Relaxed structures from a DFT study of these cases:
- trimethoxy(phenyl)silane adsorbed on amorphous Al2O3 with 7.2 OH per nm²
- the reaction O-H* + SiPh(OMe)3 → O-SiPh(OMe)2* + MeOH (SiPh(OMe)3 = trimethoxy(phenyl)silane) on amorphous Al2O3 with 7.2 OH per nm²
- the reaction SiPh(OMe)3 → SiPh(OMe)2* + OMe* (SiPh(OMe)3 = trimethoxy(phenyl)silane) on amorphous Al2O3 with 7.2 OH per nm²

They can include metastable forms and reference structures, such as a clean host or a free molecule. Learned potentials proposed many of the starting structures, and made any amorphous part.

A slab (Al72C9H42O125Si), relaxed in r2SCAN+rVV10 with the first 104 atoms held:
249
Lattice="14.9465 0 0 -0.4733 14.8365 0 0 0 35" pbc="T T F"
H 10.179 3.767 6
H 2.469 11.185 6
H 1.038 0.044 6.198
H 8.275 7.462 6.198
H 3.041 3.541 6.731
H 10.277 10.959 6.731
O 0.355 0.411 6.761
O 10.582 3.503 6.828
O 7.592 7.829 6.761
O 2.872 10.921 6.828
H 12.92 3.476 7.071
H 5.21 10.894 7.071
O 3.419 3.941 7.52
O 10.655 11.36 7.52
H 5.532 0.909 7.611
H 12.769 8.327 7.611
O 12.959 4.206 7.703
H 6.51 6.627 7.696
O 5.249 11.624 7.703
H 13.746 14.045 7.696
O 0.908 3.279 7.923
O 9.609 5.759 7.856
O 8.144 10.697 7.923
O 1.899 13.177 7.856
O 2.869 1.349 8.008
O 5.553 1.782 8.013
O 10.106 8.767 8.008
O 12.79 9.2 8.013
O 9.796 0.95 8.106
Al 0.861 1.464 8.097
Al 9.611 2.621 8.104
O 7.967 3.343 8.13
Al 11.228 4.802 8.081
O 2.086 8.368 8.106
Al 8.097 8.882 8.097
Al 1.901 10.039 8.104
O 0.257 10.761 8.13
Al 3.518 12.22 8.081
O 6.422 5.827 8.281
O 13.659 13.245 8.281
Al 8.092 5.105 8.485
Al 0.382 12.523 8.485
Al 4.02 2.601 8.626
O 11.853 6.381 8.639
Al 11.257 10.019 8.626
O 4.143 13.8 8.639
O 14.058 1.818 8.656
O 6.348 9.236 8.656
Al 2.06 4.405 8.78
Al 10.14 7.227 8.85
Al 9.296 11.824 8.78
Al 2.43 14.646 8.85
Al 14.329 3.702 8.858
Al 6.62 11.12 8.858
O 3.364 5.818 9.201
O 10.6 13.236 9.201
Al 6.812 2.434 9.336
O 10.482 3.667 9.326
Al 14.048 9.853 9.336
O 2.772 11.086 9.326
Al 10.332 0.011 9.432
O 1.192 0.202 9.424
Al 2.622 7.429 9.432
O 8.428 7.62 9.424
O 5.396 3.583 9.509
O 0.506 5.039 9.528
Al 5.085 5.312 9.5
O 12.633 11.001 9.509
O 7.743 12.458 9.528
Al 12.322 12.73 9.5
O 2.82 3.28 9.972
O 10.057 10.698 9.972
Al 12.64 7.015 10.114
Al 4.93 14.433 10.114
O 6.635 0.832 10.174
Al 13.199 1.684 10.16
O 8.344 5.219 10.245
O 13.872 8.251 10.174
Al 5.489 9.102 10.16
O 0.634 12.638 10.245
O 11.574 0.961 10.329
O 3.864 8.38 10.329
O 13.266 3.426 10.36
O 5.556 10.844 10.36
O 3.74 0.205 10.503
O 10.977 7.623 10.503
O 8.234 2.634 10.619
O 0.524 10.052 10.619
Al 7.493 6.852 10.739
O 1.411 7.275 10.674
Al -0.216 14.27 10.739
O 8.648 14.694 10.674
Al 9.451 3.925 10.782
Al 1.741 11.344 10.782
O 5.783 6.028 10.955
O 13.02 13.446 10.955
O 13.334 5.786 11.122
O 5.624 13.205 11.122
Al 0.322 5.853 11.183
Al 7.559 13.271 11.183
O 14.385 0.993 11.252
O 6.675 8.411 11.252
Al 7.978 1.094 11.604
Al 0.268 8.512 11.604
Al 2.664 3.544 11.643
Al 9.894 10.976 11.644
Al 12.505 4.333 11.703
Al 4.812 11.742 11.723
O 3.005 11.902 11.947
O 10.702 4.45 11.956
Al 2.928 0.394 12.084
Al 11.048 0.904 12.075
Al 10.183 7.833 12.092
Al 3.343 8.349 12.079
O 1.13 4.362 12.201
O 8.62 6.95 12.204
O 8.362 11.803 12.205
O 0.896 14.356 12.218
O 4.008 4.331 12.505
O 11.244 11.757 12.498
O 9.548 1.704 12.553
O 2.843 2.086 12.577
O 0.147 6.916 12.621
O 1.843 9.123 12.567
O 4.657 9.471 12.649
O 10.069 9.526 12.587
O 7.387 14.34 12.614
O 12.35 2.027 12.671
Al 5.182 5.76 12.677
Al 12.421 13.165 12.689
O 6.628 1.68 12.763
O 13.888 9.116 12.784
Al 13.95 1.237 12.896
Al 6.248 8.655 12.903
O 3.72 6.921 13.051
O 10.939 14.329 13.068
O 11.388 7.204 13.183
O 3.629 14.554 13.2
O 6.637 4.762 13.301
O 13.894 12.193 13.33
O 12.689 4.519 13.515
O 6.231 7.054 13.52
O 5.019 11.97 13.533
O 13.45 14.484 13.527
Al 7.841 6.291 13.712
Al 0.098 13.713 13.721
Al 5.403 0.749 13.769
Al 6.582 3.113 13.761
Al 10.806 4.862 13.825
Al 12.665 8.212 13.794
Al 13.901 10.535 13.843
Al 3.208 12.378 13.815
Al 0.677 3.831 13.882
Al 7.901 11.274 13.888
O 14.47 2.509 13.96
Al 3.653 3.427 14.046
O 6.777 9.931 13.958
Al 10.905 10.838 14.037
Al 9.513 2.033 14.279
Al 0.341 6.881 14.327
Al 1.795 9.504 14.307
Al 7.558 14.27 14.313
O 9.136 5.225 14.353
Al 4.845 10.261 14.424
O 1.44 12.628 14.358
O 5.048 2.436 14.485
Al 12.556 2.787 14.459
O 12.31 9.882 14.507
O 3.091 10.645 14.519
O 10.789 3.161 14.554
O 8.077 2.984 14.749
H 1.039 11.708 14.65
O 2.05 3.096 14.796
H 8.49 3.951 14.756
O 0.109 5.201 14.807
O 0.389 10.376 14.806
O 9.289 10.553 14.793
O 9.468 0.343 14.865
O 3.933 5.075 14.91
Al 3.503 6.997 14.914
O 13.628 7.215 14.925
O 8.486 7.487 14.948
O 1.788 7.766 14.876
O 11.207 12.499 14.908
O 7.363 12.622 14.868
Al 10.722 14.382 14.938
O 5.926 14.669 14.891
O 1.265 0.04 14.956
Al 13.156 5.432 15.093
O 4.58 8.536 15.137
O 12.286 1.087 15.186
O 11.397 5.728 15.365
Al 5.494 12.919 15.413
O 3.698 13.195 15.423
Al 1.551 1.616 15.687
Al 8.794 9.057 15.652
Al 9.804 6.454 15.781
O 13.115 3.777 15.949
H 3.939 5.047 15.884
H 11.258 12.425 15.876
Al 2.108 13.894 15.876
O 5.399 11.137 15.963
H 12.615 0.975 16.086
H 4.853 8.452 16.059
H 13.928 3.391 16.34
O 10.31 8.261 16.262
H 6.197 10.703 16.329
O 3.002 0.805 16.409
O 3.604 6.695 16.682
O 10.745 14.069 16.693
H 3.888 1.013 16.752
H 8.056 1.964 16.821
O 0.36 2.201 16.814
O 7.645 9.606 16.845
H 10.987 8.543 16.875
H 5.992 3.137 17.118
H 10.284 2.944 17.205
O 9.091 5.844 17.235
H 2.976 7.136 17.253
H 7.578 12.091 17.295
H 1.271 12.258 17.34
O 1.419 13.202 17.298
O 6.062 13.513 17.277
H 10.264 14.656 17.279
O 5.491 1.143 17.392
H 7.393 8.953 17.501
H 0.16 1.648 17.571
C 8.606 1.693 17.713
H 9.509 5.147 17.737
C 5.427 2.52 17.816
H 4.38 2.83 17.814
C 9.857 2.258 17.933
C 6.854 12.503 17.991
Si 6.396 0.067 18.231
H 6.183 11.731 18.36
C 8.045 0.792 18.627
H 5.83 2.65 18.822
H 7.382 12.967 18.822
H 3.909 12.939 18.96
C 10.566 1.931 19.084
H 3.15 14.508 19.244
H 11.541 2.371 19.259
C 3.917 13.821 19.605
O 5.21 14.447 19.612
C 8.769 0.486 19.787
C 10.019 1.049 20.011
H 7.872 14.649 20.524
H 3.69 13.526 20.628
H 10.569 0.801 20.911

A slab (Al72C9H42O125Si), relaxed in r2SCAN+rVV10 with the first 104 atoms held:
249
Lattice="14.9465 0 0 -0.4733 14.8365 0 0 0 35" pbc="T T F"
H 10.179 3.767 6
H 2.469 11.185 6
H 1.038 0.044 6.198
H 8.275 7.462 6.198
H 3.041 3.541 6.731
H 10.277 10.959 6.731
O 0.355 0.411 6.761
O 10.582 3.503 6.828
O 7.592 7.829 6.761
O 2.872 10.921 6.828
H 12.92 3.476 7.071
H 5.21 10.894 7.071
O 3.419 3.941 7.52
O 10.655 11.36 7.52
H 5.532 0.909 7.611
H 12.769 8.327 7.611
O 12.959 4.206 7.703
H 6.51 6.627 7.696
O 5.249 11.624 7.703
H 13.746 14.045 7.696
O 0.908 3.279 7.923
O 9.609 5.759 7.856
O 8.144 10.697 7.923
O 1.899 13.177 7.856
O 2.869 1.349 8.008
O 5.553 1.782 8.013
O 10.106 8.767 8.008
O 12.79 9.2 8.013
O 9.796 0.95 8.106
Al 0.861 1.464 8.097
Al 9.611 2.621 8.104
O 7.967 3.343 8.13
Al 11.228 4.802 8.081
O 2.086 8.368 8.106
Al 8.097 8.882 8.097
Al 1.901 10.039 8.104
O 0.257 10.761 8.13
Al 3.518 12.22 8.081
O 6.422 5.827 8.281
O 13.659 13.245 8.281
Al 8.092 5.105 8.485
Al 0.382 12.523 8.485
Al 4.02 2.601 8.626
O 11.853 6.381 8.639
Al 11.257 10.019 8.626
O 4.143 13.8 8.639
O 14.058 1.818 8.656
O 6.348 9.236 8.656
Al 2.06 4.405 8.78
Al 10.14 7.227 8.85
Al 9.296 11.824 8.78
Al 2.43 14.646 8.85
Al 14.329 3.702 8.858
Al 6.62 11.12 8.858
O 3.364 5.818 9.201
O 10.6 13.236 9.201
Al 6.812 2.434 9.336
O 10.482 3.667 9.326
Al 14.048 9.853 9.336
O 2.772 11.086 9.326
Al 10.332 0.011 9.432
O 1.192 0.202 9.424
Al 2.622 7.429 9.432
O 8.428 7.62 9.424
O 5.396 3.583 9.509
O 0.506 5.039 9.528
Al 5.085 5.312 9.5
O 12.633 11.001 9.509
O 7.743 12.458 9.528
Al 12.322 12.73 9.5
O 2.82 3.28 9.972
O 10.057 10.698 9.972
Al 12.64 7.015 10.114
Al 4.93 14.433 10.114
O 6.635 0.832 10.174
Al 13.199 1.684 10.16
O 8.344 5.219 10.245
O 13.872 8.251 10.174
Al 5.489 9.102 10.16
O 0.634 12.638 10.245
O 11.574 0.961 10.329
O 3.864 8.38 10.329
O 13.266 3.426 10.36
O 5.556 10.844 10.36
O 3.74 0.205 10.503
O 10.977 7.623 10.503
O 8.234 2.634 10.619
O 0.524 10.052 10.619
Al 7.493 6.852 10.739
O 1.411 7.275 10.674
Al -0.216 14.27 10.739
O 8.648 14.694 10.674
Al 9.451 3.925 10.782
Al 1.741 11.344 10.782
O 5.783 6.028 10.955
O 13.02 13.446 10.955
O 13.334 5.786 11.122
O 5.624 13.205 11.122
Al 0.322 5.853 11.183
Al 7.559 13.271 11.183
O 14.385 0.993 11.252
O 6.675 8.411 11.252
Al 7.978 1.094 11.604
Al 0.268 8.512 11.604
Al 2.66 3.541 11.643
Al 9.891 10.972 11.645
Al 12.511 4.327 11.7
Al 4.811 11.744 11.721
O 3.005 11.906 11.944
O 10.707 4.465 11.953
Al 2.927 0.391 12.083
Al 11.045 0.913 12.079
Al 10.177 7.829 12.088
Al 3.342 8.352 12.078
O 1.126 4.364 12.2
O 8.619 6.931 12.213
O 8.36 11.801 12.202
O 0.894 14.354 12.217
O 3.998 4.335 12.502
O 11.24 11.755 12.499
O 9.549 1.709 12.555
O 2.838 2.082 12.574
O 0.144 6.918 12.622
O 1.842 9.124 12.567
O 4.656 9.479 12.647
O 10.059 9.518 12.581
O 7.39 14.34 12.614
O 6.601 1.686 12.734
O 12.353 2.043 12.664
Al 5.178 5.752 12.681
Al 12.419 13.169 12.688
O 13.88 9.117 12.779
Al 13.95 1.243 12.896
Al 6.24 8.665 12.9
O 3.723 6.926 13.051
O 10.951 14.335 13.063
O 11.378 7.192 13.185
O 3.624 14.541 13.201
O 6.631 4.763 13.326
O 13.889 12.195 13.333
O 12.695 4.532 13.514
O 6.225 7.068 13.528
O 5.022 11.971 13.531
O 13.453 14.489 13.529
Al 7.809 6.286 13.706
Al 0.098 13.719 13.722
Al 5.403 0.755 13.755
Al 6.624 3.093 13.801
Al 10.837 4.865 13.805
Al 12.66 8.211 13.784
Al 13.897 10.535 13.841
Al 3.212 12.402 13.809
Al 0.682 3.835 13.883
Al 7.897 11.286 13.886
O 14.469 2.518 13.961
Al 3.664 3.427 14.044
O 6.791 9.924 13.965
Al 10.906 10.85 14.043
Al 9.478 2.05 14.292
O 9.104 5.158 14.328
Al 0.343 6.887 14.326
Al 1.795 9.511 14.306
Al 7.564 14.285 14.315
Al 4.835 10.273 14.426
O 1.439 12.635 14.356
O 5.044 2.43 14.485
Al 12.552 2.79 14.459
O 10.788 3.174 14.539
O 12.302 9.877 14.504
O 3.085 10.658 14.514
H 8.685 4.259 14.642
H 1.045 11.719 14.648
O 8.056 2.909 14.774
O 2.055 3.101 14.793
O 0.11 5.206 14.808
O 0.383 10.371 14.804
O 9.286 10.552 14.788
O 9.49 0.334 14.859
O 3.938 5.083 14.905
Al 3.505 7.001 14.915
O 13.623 7.217 14.921
O 8.552 7.448 14.93
O 1.789 7.771 14.877
O 11.204 12.5 14.907
O 7.367 12.63 14.87
Al 10.724 14.393 14.935
O 5.922 14.669 14.88
O 1.269 0.047 14.955
Al 13.164 5.437 15.09
O 4.575 8.548 15.136
O 12.295 1.098 15.182
O 11.382 5.744 15.347
Al 5.496 12.932 15.414
O 3.697 13.202 15.427
Al 8.765 9.056 15.62
Al 1.552 1.623 15.686
O 13.107 3.793 15.949
H 3.962 5.05 15.879
Al 9.861 6.516 15.859
H 11.257 12.443 15.877
Al 2.108 13.902 15.881
O 5.395 11.147 15.961
H 12.672 0.959 16.059
H 4.85 8.466 16.057
H 13.917 3.404 16.342
O 10.281 8.3 16.322
H 6.185 10.703 16.331
O 2.992 0.812 16.429
O 3.616 6.7 16.682
O 10.785 14.071 16.69
H 3.882 1.026 16.758
H 8.142 1.916 16.794
O 0.348 2.211 16.802
O 7.597 9.565 16.808
H 6.124 3.103 17.04
H 10.917 8.621 16.959
H 10.378 2.851 17.226
O 9.143 5.856 17.273
H 2.998 7.143 17.262
H 7.561 12.081 17.3
H 1.275 12.255 17.336
O 1.412 13.201 17.295
O 6.067 13.524 17.275
H 10.316 14.656 17.287
O 5.496 1.154 17.372
H 7.38 8.927 17.491
H 0.18 1.688 17.587
H 9.383 4.995 17.611
C 8.652 1.659 17.716
C 5.487 2.55 17.73
H 4.461 2.913 17.652
C 9.909 2.203 17.962
C 6.846 12.511 17.995
Si 6.396 0.085 18.223
H 6.166 11.753 18.377
C 8.043 0.8 18.64
H 5.837 2.704 18.753
H 7.386 12.977 18.818
H 3.904 12.938 18.981
C 10.57 1.9 19.148
H 3.149 14.525 19.16
H 11.551 2.319 19.342
C 3.899 13.852 19.58
O 5.196 14.466 19.598
C 8.719 0.519 19.835
C 9.973 1.062 20.085
H 3.634 13.611 20.608
H 7.782 14.714 20.577
H 10.485 0.834 21.012

A slab (Al72C9H42O125Si), relaxed in r2SCAN+rVV10 with the first 104 atoms held:
249
Lattice="14.9465 0 0 -0.4733 14.8365 0 0 0 35" pbc="T T F"
H 10.179 3.767 6
H 2.469 11.185 6
H 1.038 0.044 6.198
H 8.275 7.462 6.198
H 3.041 3.541 6.731
H 10.277 10.959 6.731
O 0.355 0.411 6.761
O 10.582 3.503 6.828
O 7.592 7.829 6.761
O 2.872 10.921 6.828
H 12.92 3.476 7.071
H 5.21 10.894 7.071
O 3.419 3.941 7.52
O 10.655 11.36 7.52
H 5.532 0.909 7.611
H 12.769 8.327 7.611
O 12.959 4.206 7.703
H 6.51 6.627 7.696
O 5.249 11.624 7.703
H 13.746 14.045 7.696
O 0.908 3.279 7.923
O 9.609 5.759 7.856
O 8.144 10.697 7.923
O 1.899 13.177 7.856
O 2.869 1.349 8.008
O 5.553 1.782 8.013
O 10.106 8.767 8.008
O 12.79 9.2 8.013
O 9.796 0.95 8.106
Al 0.861 1.464 8.097
Al 9.611 2.621 8.104
O 7.967 3.343 8.13
Al 11.228 4.802 8.081
O 2.086 8.368 8.106
Al 8.097 8.882 8.097
Al 1.901 10.039 8.104
O 0.257 10.761 8.13
Al 3.518 12.22 8.081
O 6.422 5.827 8.281
O 13.659 13.245 8.281
Al 8.092 5.105 8.485
Al 0.382 12.523 8.485
Al 4.02 2.601 8.626
O 11.853 6.381 8.639
Al 11.257 10.019 8.626
O 4.143 13.8 8.639
O 14.058 1.818 8.656
O 6.348 9.236 8.656
Al 2.06 4.405 8.78
Al 10.14 7.227 8.85
Al 9.296 11.824 8.78
Al 2.43 14.646 8.85
Al 14.329 3.702 8.858
Al 6.62 11.12 8.858
O 3.364 5.818 9.201
O 10.6 13.236 9.201
Al 6.812 2.434 9.336
O 10.482 3.667 9.326
Al 14.048 9.853 9.336
O 2.772 11.086 9.326
Al 10.332 0.011 9.432
O 1.192 0.202 9.424
Al 2.622 7.429 9.432
O 8.428 7.62 9.424
O 5.396 3.583 9.509
O 0.506 5.039 9.528
Al 5.085 5.312 9.5
O 12.633 11.001 9.509
O 7.743 12.458 9.528
Al 12.322 12.73 9.5
O 2.82 3.28 9.972
O 10.057 10.698 9.972
Al 12.64 7.015 10.114
Al 4.93 14.433 10.114
O 6.635 0.832 10.174
Al 13.199 1.684 10.16
O 8.344 5.219 10.245
O 13.872 8.251 10.174
Al 5.489 9.102 10.16
O 0.634 12.638 10.245
O 11.574 0.961 10.329
O 3.864 8.38 10.329
O 13.266 3.426 10.36
O 5.556 10.844 10.36
O 3.74 0.205 10.503
O 10.977 7.623 10.503
O 8.234 2.634 10.619
O 0.524 10.052 10.619
Al 7.493 6.852 10.739
O 1.411 7.275 10.674
Al -0.216 14.27 10.739
O 8.648 14.694 10.674
Al 9.451 3.925 10.782
Al 1.741 11.344 10.782
O 5.783 6.028 10.955
O 13.02 13.446 10.955
O 13.334 5.786 11.122
O 5.624 13.205 11.122
Al 0.322 5.853 11.183
Al 7.559 13.271 11.183
O 14.385 0.993 11.252
O 6.675 8.411 11.252
Al 7.978 1.094 11.604
Al 0.268 8.512 11.604
Al 2.655 3.558 11.639
Al 9.902 10.973 11.643
Al 12.515 4.328 11.71
Al 4.795 11.748 11.703
O 10.712 4.458 11.953
O 2.99 11.87 11.96
Al 2.943 0.416 12.09
Al 11.051 0.912 12.085
Al 10.174 7.829 12.087
Al 3.347 8.336 12.078
O 1.118 4.373 12.188
O 8.619 6.934 12.205
O 8.364 11.796 12.185
O 0.909 14.368 12.208
O 3.996 4.345 12.493
O 11.248 11.747 12.513
O 9.553 1.696 12.57
O 2.824 2.109 12.58
O 0.157 6.919 12.624
O 1.843 9.122 12.561
O 10.052 9.52 12.583
O 7.384 14.337 12.619
O 12.365 2.029 12.668
Al 5.186 5.743 12.688
O 4.653 9.465 12.657
Al 12.431 13.168 12.684
O 6.638 1.693 12.767
O 13.909 9.109 12.805
Al 13.964 1.225 12.902
Al 6.239 8.649 12.898
O 3.729 6.926 13.069
O 10.96 14.325 13.066
O 11.382 7.199 13.173
O 3.675 14.626 13.177
O 6.643 4.76 13.317
O 13.891 12.178 13.317
O 12.7 4.532 13.526
O 6.236 7.058 13.535
O 4.992 11.935 13.51
O 13.475 14.466 13.524
Al 7.828 6.27 13.701
Al 0.143 13.712 13.728
Al 5.425 0.791 13.789
Al 6.651 3.105 13.832
Al 10.842 4.861 13.82
Al 12.663 8.189 13.792
Al 13.839 10.54 13.814
Al 3.096 12.28 13.831
Al 0.678 3.832 13.869
Al 7.909 11.27 13.859
O 14.481 2.505 13.961
Al 3.665 3.419 14.03
O 6.794 9.911 13.965
Al 10.89 10.837 14.054
Al 9.485 2.052 14.313
O 9.109 5.135 14.302
Al 0.345 6.856 14.332
Al 1.809 9.449 14.29
Al 7.575 14.301 14.323
Al 12.559 2.786 14.448
O 1.439 12.661 14.386
O 5.064 2.461 14.497
O 10.8 3.168 14.542
O 12.295 9.865 14.496
Al 4.855 10.225 14.457
H 8.696 4.243 14.635
O 3.089 10.574 14.551
O 8.071 2.905 14.809
O 2.055 3.131 14.784
O 0.108 5.187 14.809
O 0.383 10.387 14.804
O 9.269 10.551 14.784
H 0.78 11.338 14.843
O 7.344 12.625 14.801
O 9.5 0.328 14.879
O 3.963 5.083 14.899
Al 3.537 6.979 14.943
O 13.633 7.212 14.908
O 8.566 7.431 14.91
O 1.799 7.755 14.875
O 11.185 12.489 14.929
Al 10.736 14.388 14.934
O 5.923 14.643 14.921
O 1.253 0.088 14.96
Al 5.454 12.86 15.091
O 12.31 1.08 15.172
Al 13.168 5.437 15.154
O 4.64 8.526 15.172
O 11.384 5.765 15.344
O 3.707 13.165 15.341
Al 8.714 9.047 15.596
Al 1.553 1.657 15.677
Al 2.13 13.902 15.781
O 13.104 3.756 15.944
H 4.094 5.005 15.859
Al 9.909 6.593 15.901
H 5.249 8.335 15.896
O 5.409 11.213 15.938
H 11.209 12.393 15.896
H 12.615 0.988 16.083
O 3.07 0.867 16.285
H 13.917 3.38 16.339
O 10.222 8.369 16.342
H 6.195 10.805 16.354
O 3.628 6.653 16.692
O 7.471 9.514 16.732
O 10.774 14.107 16.709
O 0.407 2.261 16.844
H 3.705 1.119 16.955
H 10.786 8.873 16.958
H 10.192 14.648 17.242
O 9.244 5.914 17.333
H 3.57 7.376 17.316
O 1.568 13.324 17.311
H 9.261 4.969 17.474
H 1.426 6.776 17.495
H 1.694 12.402 17.536
H 12.707 12.977 17.527
H 0.219 1.72 17.613
H 7.451 9.057 17.575
C 0.384 6.947 17.743
H 0.55 9.086 17.727
H -0.069 4.851 17.808
H 14.452 13.212 17.849
C 14.48 5.856 17.906
C -0.111 8.238 17.875
O 11.315 10.246 17.909
H 9.338 10.798 17.931
O 13.841 11.26 17.92
C 13.559 12.658 18.131
C 13.133 6.06 18.198
C 13.49 8.465 18.194
H 12.462 5.217 18.313
H 10.473 12.119 18.266
C 12.651 7.355 18.357
C 10.261 11.064 18.447
Si 12.83 10.152 18.544
H 11.604 7.488 18.615
H 13.324 12.848 19.184
H 10.152 10.883 19.517
O 12.598 10.41 20.144
H 14.43 11.168 20.787
H 14.172 9.433 21.091
C 13.686 10.413 21.059
H 13.294 10.644 22.049

A slab (Al72C9H42O125Si), relaxed in r2SCAN+rVV10 with the first 104 atoms held:
249
Lattice="14.9465 0 0 -0.4733 14.8365 0 0 0 35" pbc="T T F"
H 10.179 3.767 6
H 2.469 11.185 6
H 1.038 0.044 6.198
H 8.275 7.462 6.198
H 3.041 3.541 6.731
H 10.277 10.959 6.731
O 0.355 0.411 6.761
O 10.582 3.503 6.828
O 7.592 7.829 6.761
O 2.872 10.921 6.828
H 12.92 3.476 7.071
H 5.21 10.894 7.071
O 3.419 3.941 7.52
O 10.655 11.36 7.52
H 5.532 0.909 7.611
H 12.769 8.327 7.611
O 12.959 4.206 7.703
H 6.51 6.627 7.696
O 5.249 11.624 7.703
H 13.746 14.045 7.696
O 0.908 3.279 7.923
O 9.609 5.759 7.856
O 8.144 10.697 7.923
O 1.899 13.177 7.856
O 2.869 1.349 8.008
O 5.553 1.782 8.013
O 10.106 8.767 8.008
O 12.79 9.2 8.013
O 9.796 0.95 8.106
Al 0.861 1.464 8.097
Al 9.611 2.621 8.104
O 7.967 3.343 8.13
Al 11.228 4.802 8.081
O 2.086 8.368 8.106
Al 8.097 8.882 8.097
Al 1.901 10.039 8.104
O 0.257 10.761 8.13
Al 3.518 12.22 8.081
O 6.422 5.827 8.281
O 13.659 13.245 8.281
Al 8.092 5.105 8.485
Al 0.382 12.523 8.485
Al 4.02 2.601 8.626
O 11.853 6.381 8.639
Al 11.257 10.019 8.626
O 4.143 13.8 8.639
O 14.058 1.818 8.656
O 6.348 9.236 8.656
Al 2.06 4.405 8.78
Al 10.14 7.227 8.85
Al 9.296 11.824 8.78
Al 2.43 14.646 8.85
Al 14.329 3.702 8.858
Al 6.62 11.12 8.858
O 3.364 5.818 9.201
O 10.6 13.236 9.201
Al 6.812 2.434 9.336
O 10.482 3.667 9.326
Al 14.048 9.853 9.336
O 2.772 11.086 9.326
Al 10.332 0.011 9.432
O 1.192 0.202 9.424
Al 2.622 7.429 9.432
O 8.428 7.62 9.424
O 5.396 3.583 9.509
O 0.506 5.039 9.528
Al 5.085 5.312 9.5
O 12.633 11.001 9.509
O 7.743 12.458 9.528
Al 12.322 12.73 9.5
O 2.82 3.28 9.972
O 10.057 10.698 9.972
Al 12.64 7.015 10.114
Al 4.93 14.433 10.114
O 6.635 0.832 10.174
Al 13.199 1.684 10.16
O 8.344 5.219 10.245
O 13.872 8.251 10.174
Al 5.489 9.102 10.16
O 0.634 12.638 10.245
O 11.574 0.961 10.329
O 3.864 8.38 10.329
O 13.266 3.426 10.36
O 5.556 10.844 10.36
O 3.74 0.205 10.503
O 10.977 7.623 10.503
O 8.234 2.634 10.619
O 0.524 10.052 10.619
Al 7.493 6.852 10.739
O 1.411 7.275 10.674
Al -0.216 14.27 10.739
O 8.648 14.694 10.674
Al 9.451 3.925 10.782
Al 1.741 11.344 10.782
O 5.783 6.028 10.955
O 13.02 13.446 10.955
O 13.334 5.786 11.122
O 5.624 13.205 11.122
Al 0.322 5.853 11.183
Al 7.559 13.271 11.183
O 14.385 0.993 11.252
O 6.675 8.411 11.252
Al 7.978 1.094 11.604
Al 0.268 8.512 11.604
Al 2.663 3.555 11.644
Al 9.898 10.969 11.641
Al 12.516 4.33 11.706
Al 4.798 11.745 11.701
O 10.709 4.465 11.951
O 2.992 11.886 11.956
Al 2.94 0.412 12.089
Al 11.049 0.916 12.081
Al 10.172 7.825 12.085
Al 3.336 8.344 12.085
O 1.126 4.377 12.19
O 8.617 6.932 12.212
O 8.364 11.796 12.19
O 0.912 14.345 12.207
O 4.001 4.346 12.511
O 11.241 11.752 12.499
O 9.55 1.696 12.57
O 2.819 2.101 12.575
O 0.146 6.919 12.62
O 1.838 9.122 12.579
O 10.058 9.515 12.577
O 7.381 14.34 12.62
O 12.364 2.037 12.661
Al 5.187 5.758 12.687
O 4.652 9.477 12.651
Al 12.424 13.164 12.685
O 6.641 1.7 12.773
O 13.862 9.11 12.762
Al 13.96 1.234 12.898
Al 6.24 8.663 12.896
O 3.732 6.927 13.065
O 10.959 14.332 13.06
O 11.363 7.174 13.183
O 3.672 14.616 13.18
O 6.647 4.775 13.329
O 13.879 12.182 13.319
O 12.709 4.534 13.518
O 6.233 7.073 13.531
O 4.989 11.958 13.511
O 13.468 14.48 13.532
Al 7.82 6.295 13.715
Al 0.113 13.705 13.707
Al 5.421 0.797 13.785
Al 6.652 3.116 13.834
Al 10.855 4.886 13.806
Al 12.656 8.19 13.772
Al 13.877 10.522 13.828
Al 3.119 12.283 13.814
Al 0.68 3.842 13.868
Al 7.92 11.267 13.869
O 14.494 2.503 13.956
O 6.777 9.935 13.955
Al 10.908 10.843 14.039
Al 3.672 3.444 14.055
Al 9.488 2.06 14.311
Al 0.335 6.87 14.327
Al 1.779 9.467 14.336
Al 7.577 14.303 14.323
Al 12.551 2.793 14.439
O 9.118 5.176 14.351
O 1.392 12.582 14.368
O 5.065 2.465 14.502
O 10.796 3.185 14.524
O 12.292 9.858 14.501
Al 4.854 10.225 14.451
O 3.094 10.594 14.534
H 8.704 4.262 14.656
H 0.959 11.645 14.662
O 8.083 2.936 14.802
O 2.057 3.13 14.787
O 0.109 5.194 14.813
O 0.372 10.362 14.78
O 9.292 10.546 14.783
O 7.348 12.629 14.802
O 1.335 0.062 14.897
O 9.501 0.334 14.884
O 3.951 5.095 14.931
Al 3.505 6.989 14.94
O 13.619 7.211 14.901
O 8.551 7.462 14.937
O 1.79 7.739 14.866
O 11.196 12.496 14.906
Al 10.743 14.395 14.927
O 5.916 14.644 14.919
Al 5.452 12.867 15.087
O 12.3 1.094 15.162
Al 13.174 5.434 15.154
O 4.617 8.531 15.159
O 3.675 13.172 15.344
O 11.394 5.745 15.351
Al 1.542 1.642 15.643
Al 8.779 9.06 15.646
O 13.108 3.743 15.931
H 4.016 5.028 15.899
Al 9.874 6.521 15.861
O 5.418 11.225 15.935
H 11.23 12.44 15.878
Al 2.14 13.937 15.856
H 5.056 8.37 16.003
H 12.59 1.001 16.078
O 3.048 0.88 16.346
H 13.915 3.349 16.322
O 10.285 8.3 16.335
H 6.222 10.837 16.338
O 3.589 6.72 16.704
O 10.85 14.095 16.696
O 0.364 2.194 16.8
H 11.063 8.615 16.8
O 7.577 9.6 16.781
H 3.618 1.163 17.06
H 3.132 11.131 17.091
H 3.191 7.401 17.249
O 9.215 5.892 17.321
H 0.957 12.52 17.33
O 1.461 13.34 17.309
H 10.238 14.545 17.278
H 9.116 4.95 17.448
H 0.185 1.63 17.554
H 7.437 9.082 17.576
O 1.841 9.58 17.585
H -0.123 4.909 17.742
H 1.129 7.012 17.656
O 14.587 11.148 17.735
H 13.134 12.593 17.802
C 14.303 5.844 17.921
C 0.07 7.041 17.888
H 3.866 9.739 17.908
C 2.99 10.392 17.875
C 14.388 8.262 18.141
H 12.379 4.927 18.224
C 12.941 5.852 18.207
Si 0.408 9.83 18.322
C 13.015 8.246 18.436
C 12.296 7.059 18.469
C 13.736 12.009 18.499
H 11.235 7.052 18.693
H 12.506 9.179 18.665
H 2.883 10.901 18.836
H 14.337 12.685 19.108
H 13.075 11.437 19.154
O 0.611 10.164 19.913
H 2.217 8.989 20.53
H 0.607 8.3 20.842
C 1.186 9.228 20.813
H 1.191 9.674 21.807
